Relaxed crystal structures

Cs3MgI5 (I4/mcm), relaxed in r2SCAN+rVV10:
{"group": "I4/mcm", "cell": {"a": 10.029, "c": 16.675}, "sites": [["Cs", "4a", 0, 0, 0.25], ["Cs", "8h", 0.6516, 0.1516, 0], ["Mg", "4b", 0, 0.5, 0.25], ["I", "4c", 0, 0, 0], ["I", "16l", 0.1525, 0.6525, 0.1519]]}

Cs2MgCl4 (Pnma), relaxed in r2SCAN+rVV10:
{"group": "Pnma", "cell": {"a": 9.786, "b": 7.345, "c": 12.959}, "sites": [["Cs", "4c", 0.1375, 0.25, 0.0954], ["Cs", "4c", 0.9764, 0.25, 0.6747], ["Mg", "4c", 0.2328, 0.25, 0.4224], ["Cl", "4c", 0.997, 0.25, 0.4013], ["Cl", "4c", 0.3117, 0.25, 0.5913], ["Cl", "8d", 0.3281, -0.0048, 0.3467]]}

Cs3MgCl5 (I4/mcm), relaxed in r2SCAN+rVV10:
{"group": "I4/mcm", "cell": {"a": 9.074, "c": 14.778}, "sites": [["Cs", "4a", 0, 0, 0.25], ["Cs", "8h", 0.6605, 0.1605, 0], ["Mg", "4b", 0, 0.5, 0.25], ["Cl", "4c", 0, 0, 0], ["Cl", "16l", 0.1451, 0.6451, 0.1562]]}
